Relaxed structures from a DFT study of a 5-layer stack of BN in Ab Bc Cb Bc Ab stacking; sites lettered from the bottom, anions in capitals

They can include metastable forms, forms that only their symmetry keeps from distorting, and reference structures, such as a clean host or a free molecule. Many lattices were held, and may come from another functional.

A free-standing sheet (5 B and 5 N atoms), relaxed in r2SCAN+rVV10:
10
Lattice="2.1632 -1.2489 0 2.1632 1.2489 0 0 0 27" pbc="T T F"
N 0 0 6.949
B 1.442 0 6.951
N 1.442 0 10.227
B 2.884 0 10.228
B 1.442 0 13.5
N 2.884 0 13.5
N 1.442 0 16.773
B 2.884 0 16.772
B 1.442 0 20.049
N 0 0 20.051

A free-standing sheet (5 B and 5 N atoms), relaxed in rev-vdW-DF2:
10
Lattice="2.1726 -1.2544 0 2.1726 1.2544 0 0 0 27" pbc="T T F"
N 0 0 6.951
B 1.448 0 6.953
N 1.448 0 10.225
B 2.897 0 10.226
B 1.448 0 13.5
N 2.897 0 13.5
N 1.448 0 16.775
B 2.897 0 16.774
N 0 0 20.049
B 1.448 0 20.047

A free-standing sheet (5 B and 5 N atoms), relaxed in optB86b-vdW:
10
Lattice="2.1739 -1.2551 0 2.1739 1.2551 0 0 0 27" pbc="T T F"
N 0 0 6.977
B 1.449 0 6.978
N 1.449 0 10.236
B 2.899 0 10.237
B 1.449 0 13.5
N 2.899 0 13.5
N 1.449 0 16.764
B 2.899 0 16.763
N 0 0 20.023
B 1.449 0 20.022

A free-standing sheet (5 B and 5 N atoms), relaxed in LDA:
10
Lattice="2.156 -1.2447 0 2.156 1.2447 0 0 0 27" pbc="T T F"
N 0 0 7.017
B 1.437 0 7.019
N 1.437 0 10.246
B 2.875 0 10.247
B 1.437 0 13.5
N 2.875 0 13.5
N 1.437 0 16.754
B 2.875 0 16.753
N 0 0 19.983
B 1.437 0 19.981
